Relaxed point defects in ScCuMg2O4 (P-3m1)

Each is one defect in a periodic cell, named by the atoms that it adds and removes. Nearby atoms may have rearranged, and its site needn't be the most stable one. Unless it was free, the lattice is the bulk crystal's, which may come from another functional.

Sc in place of one O atom (Cu9Mg18O35Sc10, charge +4, atomic moments summing to 0.5 μB), loosely relaxed in r2SCAN:
72
Lattice="9.7053 0 0 4.8526 8.405 0 0 0 10.8079" pbc="T T T"
Sc 4.854 2.756 0.026
Sc 3.259 5.585 0.013
Sc 6.45 5.584 0.015
O 3.164 1.865 0.965
O 6.545 1.867 0.963
O 4.854 4.645 1.037
O 9.705 7.424 1.003
O 6.439 7.452 0.994
O 12.971 7.454 0.995
O 8.226 4.467 1.146
O 11.187 4.466 1.146
Sc 9.706 3.342 2.04
Mg 3.206 1.906 2.931
Mg 6.503 1.906 2.928
Mg 6.429 7.595 2.946
Mg 12.983 7.595 2.946
Mg 4.855 4.703 2.984
Mg 9.706 7.513 2.97
Mg 7.919 4.89 3.142
Mg 11.496 4.89 3.14
O 3.224 0.046 3.509
O 6.482 0.047 3.508
O 4.855 2.825 3.495
O 8.212 2.911 3.545
O 11.201 2.913 3.547
O 9.708 5.551 3.477
O 9.706 0.05 3.642
O 3.364 5.761 3.578
O 6.345 5.761 3.577
Mg 9.708 1.798 4.355
Cu 4.855 2.785 5.34
Cu 9.704 5.57 5.35
Cu 3.245 0.005 5.352
Cu 6.457 0.007 5.35
Cu 7.834 3.047 5.424
Cu 1.87 3.052 5.426
Cu 3.329 5.677 5.412
Cu 6.385 5.677 5.411
Cu 4.85 8.009 5.468
O 1.658 2.801 7.242
O 4.853 2.765 7.173
O 8.048 2.798 7.241
O 3.243 5.594 7.232
O 6.465 5.594 7.232
O 9.705 5.581 7.187
O 8.097 8.373 7.191
O 11.31 8.371 7.188
O 4.851 8.333 7.276
Mg 1.629 0.888 7.718
Mg 8.073 0.887 7.718
Mg 9.705 3.723 7.736
Mg 4.851 0.904 7.768
Mg 3.292 3.74 7.76
Mg 6.414 3.74 7.757
Mg 4.854 6.479 7.827
Mg 8.09 6.515 7.769
Mg 11.321 6.514 7.768
O 1.588 0.885 9.712
O 8.118 0.885 9.711
O 9.707 3.668 9.731
O 3.299 3.76 9.719
O 6.407 3.759 9.717
O 4.854 0.911 9.754
O 4.854 6.456 9.776
O 8.072 6.455 9.765
O 11.34 6.455 9.764
Sc 1.754 2.763 10.459
Sc 7.953 2.763 10.456
Sc 9.706 5.627 10.699
Sc 4.853 8.267 10.667
Sc 8.098 8.369 10.784
Sc 11.313 8.368 10.783

Sc in place of one O atom (Cu9Mg18O35Sc10, charge -2, atomic moments summing to 0.5 μB), loosely relaxed in r2SCAN:
72
Lattice="9.7053 0 0 4.8526 8.405 0 0 0 10.8079" pbc="T T T"
Sc 3.237 5.556 0.071
Sc 6.467 5.559 0.08
Sc 9.707 5.693 0.23
O 3.211 1.882 0.849
O 6.491 1.879 0.855
O 7.969 4.416 0.91
O 11.448 4.405 0.899
O 9.705 7.618 1.048
O 4.848 4.639 1.087
O 6.447 7.482 1.066
O 12.959 7.475 1.068
Sc 9.717 3.252 1.633
O 9.718 5.374 2.464
Mg 3.17 1.86 2.824
Mg 6.548 1.863 2.828
O 8.314 2.693 2.992
O 11.108 2.688 3.001
Mg 4.855 4.677 3.026
Mg 9.704 7.335 3.028
Mg 6.455 7.519 3.005
Mg 12.962 7.514 3.003
Mg 8.044 4.682 3.211
Mg 11.361 4.669 3.255
O 4.858 2.753 3.411
O 3.25 0.013 3.477
O 6.459 0.009 3.48
O 3.271 5.655 3.517
O 6.43 5.66 3.499
O 4.854 8.379 3.677
Mg 9.707 1.897 4.139
Cu 4.877 2.748 5.261
Cu 8.264 8.115 5.347
Cu 11.209 8.231 5.346
Cu 6.904 5.605 5.413
Cu 12.632 5.616 5.415
Cu 9.63 5.765 5.516
Cu 4.826 8.105 5.489
Cu 8.458 3.611 5.609
Cu 10.922 3.671 5.639
O 4.854 2.786 7.101
O 8.093 8.389 7.214
O 11.313 8.387 7.211
O 6.471 5.691 7.296
O 12.934 5.684 7.29
O 4.847 8.342 7.299
O 9.707 5.635 7.606
Mg 1.614 0.904 7.721
Mg 4.848 0.938 7.735
Mg 8.084 0.915 7.716
Mg 3.282 3.789 7.659
Mg 6.423 3.8 7.663
Mg 4.852 6.503 7.881
Mg 8.084 6.559 7.925
Mg 11.322 6.558 7.921
O 1.659 2.808 7.983
O 8.031 2.81 8.017
Mg 9.695 3.785 8.013
O 3.467 3.866 9.63
O 6.233 3.872 9.643
O 1.597 0.749 9.708
O 8.103 0.746 9.711
O 4.853 0.925 9.682
O 4.85 6.501 9.814
O 8.098 6.502 9.893
O 11.314 6.503 9.888
O 9.704 3.644 10.044
Sc 1.863 2.782 10.154
Sc 7.839 2.782 10.162
Sc 4.851 8.282 10.742
Sc 4.853 2.813 10.798
Sc 8.084 8.396 10.797
Sc 11.322 8.396 10.795

Sc in place of one Mg atom (Cu9Mg17O36Sc10, charge +1), loosely relaxed in r2SCAN:
72
Lattice="9.7053 0 0 4.8526 8.405 0 0 0 10.8079" pbc="T T T"
O 3.23 1.874 1.043
O 6.477 1.874 1.042
O 4.853 4.67 1.042
O 8.086 4.661 1.043
O 11.326 4.661 1.042
O 6.463 7.473 1.043
O 12.95 7.473 1.042
O 9.708 1.869 1.066
O 9.705 7.471 1.054
Mg 3.285 1.862 2.985
Mg 6.429 1.861 2.984
Sc 9.712 1.871 3.043
Mg 4.856 4.671 2.994
Mg 8.073 4.712 2.986
Mg 11.343 4.715 2.984
Mg 6.5 7.437 2.985
Mg 12.914 7.438 2.984
Mg 9.707 7.471 3.011
O 3.228 0.006 3.562
O 6.479 0.005 3.562
O 1.674 2.834 3.567
O 4.857 2.814 3.571
O 8.04 2.83 3.567
O 3.248 5.6 3.571
O 6.463 5.599 3.571
O 9.707 5.593 3.563
O 4.854 8.349 3.566
Cu 3.23 0.004 5.406
Cu 6.476 0.003 5.406
Cu 1.647 2.819 5.417
Cu 4.854 2.807 5.411
Cu 8.066 2.813 5.417
Cu 3.24 5.601 5.411
Cu 6.468 5.602 5.411
Cu 9.706 5.595 5.407
Cu 4.852 8.381 5.416
O 0 -0.001 7.247
O 3.233 0 7.244
O 6.471 0 7.244
O 1.619 2.803 7.248
O 4.853 2.799 7.247
O 8.086 2.802 7.248
O 6.471 5.604 7.247
O 9.705 5.601 7.245
O 12.939 5.604 7.247
Mg 1.619 0.932 7.809
Mg 4.851 0.931 7.807
Mg 8.085 0.932 7.809
Mg 3.24 3.738 7.802
Mg 6.465 3.738 7.802
Mg 9.705 3.737 7.809
Mg 4.852 6.533 7.802
Mg 8.088 6.538 7.808
Mg 11.321 6.537 7.807
O 1.612 0.939 9.766
O 4.854 0.934 9.767
O 8.095 0.938 9.766
O 3.239 3.738 9.756
O 6.469 3.736 9.757
O 9.707 3.728 9.766
O 4.854 6.534 9.757
O 8.09 6.538 9.768
O 11.323 6.538 9.766
Sc 3.239 0 10.803
Sc 1.646 2.817 10.764
Sc 4.852 2.801 10.804
Sc 8.062 2.817 10.765
Sc 3.235 5.603 10.803
Sc 6.471 5.603 10.803
Sc 9.707 5.606 10.804
Sc 4.853 8.374 10.763
Sc 11.32 8.403 10.803

Mg in place of one Sc atom (Cu19Mg39O76Sc18, charge -1), relaxed in r2SCAN:
152
Lattice="-3.2351 -5.6033 10.8079 -8.0877 -2.8017 -10.8079 1.6175 -14.0084 0" pbc="T T T"
O -6.47 -14.923 -9.765
Mg -6.471 -14.951 -7.83
Mg -4.855 -12.145 -7.818
Mg -6.472 -9.339 -7.814
Mg -8.088 -6.535 -7.81
Mg -6.479 -3.733 -7.831
O -6.471 -16.811 -7.236
O -4.856 -14.01 -7.243
O -6.471 -11.207 -7.25
O -8.089 -8.405 -7.247
O -4.853 -8.404 -7.248
O -6.471 -5.601 -7.244
Cu -6.471 -16.812 -5.398
Cu -8.084 -14.009 -5.402
Cu -4.856 -14.004 -5.402
Cu -6.47 -11.208 -5.408
Cu -3.236 -11.207 -5.405
Cu -8.091 -8.404 -5.405
Cu -4.852 -8.404 -5.406
Cu -6.467 -5.597 -5.403
Cu -4.858 -2.807 -5.404
O -8.087 -19.613 -3.563
O -6.469 -16.811 -3.556
O -8.087 -14.006 -3.559
O -4.85 -14.006 -3.56
O -1.613 -14.005 -3.564
O -9.707 -11.204 -3.566
O -6.469 -11.205 -3.566
O -3.234 -11.205 -3.563
O -8.09 -8.402 -3.565
O -4.853 -8.402 -3.563
O -6.469 -5.601 -3.561
O -3.232 -5.602 -3.561
O -4.852 -2.8 -3.562
Mg -6.471 -18.68 -2.991
Mg -8.087 -15.875 -2.994
Mg -4.852 -15.875 -2.994
Mg -9.705 -13.069 -2.992
Mg -6.469 -13.072 -2.995
Mg -3.229 -13.073 -2.992
Mg -8.089 -10.27 -3
Mg -4.852 -10.271 -2.997
Mg -1.614 -10.275 -2.991
Mg -9.711 -7.473 -2.978
Mg -6.474 -7.47 -2.993
Mg -3.234 -7.47 -2.993
Mg -4.851 -4.668 -2.995
Mg -3.232 -1.865 -3.001
O -9.705 -18.672 -1.05
O -1.623 -15.878 -1.052
O -8.082 -10.275 -1.052
O -6.466 -18.676 -1.042
O -8.088 -15.875 -1.044
O -4.853 -15.876 -1.044
O -9.705 -13.079 -1.043
O -6.469 -13.073 -1.045
O -3.239 -13.072 -1.043
O -0.016 -13.065 -1.042
O -4.853 -10.273 -1.046
O -1.622 -10.271 -1.043
O -9.689 -7.461 -1.043
O -6.466 -7.468 -1.044
O -3.235 -7.471 -1.043
O 0 -7.472 -1.044
O -4.852 -4.67 -1.045
O -1.617 -4.674 -1.042
Sc -8.113 -19.656 0
Sc -9.706 -16.819 0.003
Sc -6.475 -16.817 0
Sc -3.227 -16.806 0.002
Sc -8.092 -13.999 0
Sc -4.843 -14.009 0.001
Sc -1.567 -14.009 0
Sc 0.025 -11.25 0.001
Sc -9.73 -11.162 -0.001
Sc -6.477 -11.201 0.002
Sc -3.228 -11.212 -0.003
Sc -8.138 -8.405 0
Sc -4.862 -8.404 -0.001
Sc -1.613 -8.414 0
Sc -6.478 -5.607 -0.002
Sc -3.23 -5.595 0
Sc 0.001 -5.594 -0.003
Sc -1.592 -2.757 -0.001
Mg 0 0.001 0
O -8.088 -17.739 1.042
O -4.853 -17.743 1.044
O -0.016 -14.951 1.042
O -9.705 -14.941 1.044
O -6.47 -14.941 1.043
O -3.239 -14.945 1.044
O -8.083 -12.142 1.042
O -4.853 -12.14 1.046
O -9.689 -9.348 1.042
O -6.466 -9.341 1.043
O -3.237 -9.339 1.045
O 0 -9.334 1.043
O -4.852 -6.537 1.044
O -1.617 -6.538 1.044
O -3.239 -3.737 1.042
O 0 -3.741 1.05
O -1.623 -12.137 1.052
O -8.083 -6.535 1.052
Mg -6.474 -20.548 3.001
Mg -4.854 -17.745 2.995
Mg -6.471 -14.943 2.993
Mg -3.231 -14.943 2.993
Mg 0.006 -14.94 2.977
Mg -8.091 -12.138 2.991
Mg -4.853 -12.142 2.996
Mg -1.616 -12.143 3
Mg -6.476 -9.34 2.992
Mg -3.237 -9.341 2.995
Mg 0 -9.344 2.992
Mg -4.854 -6.538 2.994
Mg -1.618 -6.538 2.994
Mg -3.234 -3.733 2.991
O -4.853 -19.612 3.561
O -6.473 -16.811 3.56
O -3.237 -16.812 3.56
O -4.852 -14.011 3.563
O -1.616 -14.011 3.564
O -6.471 -11.208 3.562
O -3.236 -11.208 3.565
O 0.002 -11.209 3.566
O -8.092 -8.408 3.564
O -4.855 -8.407 3.559
O -1.618 -8.407 3.559
O -3.236 -5.602 3.556
O -1.618 -2.8 3.563
Cu -4.847 -19.606 5.403
Cu -3.238 -16.816 5.403
Cu -4.854 -14.009 5.405
Cu -1.614 -14.009 5.404
Cu -6.469 -11.206 5.405
Cu -3.236 -11.205 5.408
Cu -4.849 -8.408 5.402
Cu -1.621 -8.404 5.401
Cu -3.234 -5.6 5.398
Cu -1.617 -2.802 5.404
O -3.234 -16.812 7.244
O -4.852 -14.009 7.247
O -1.616 -14.008 7.246
O -3.234 -11.206 7.249
O -4.849 -8.403 7.242
O -3.234 -5.602 7.235
Mg -3.226 -18.68 7.831
Mg -1.617 -15.878 7.809
Mg -3.234 -13.074 7.813
Mg -4.85 -10.267 7.817
Mg -3.234 -7.462 7.83
O -3.235 -7.49 9.764
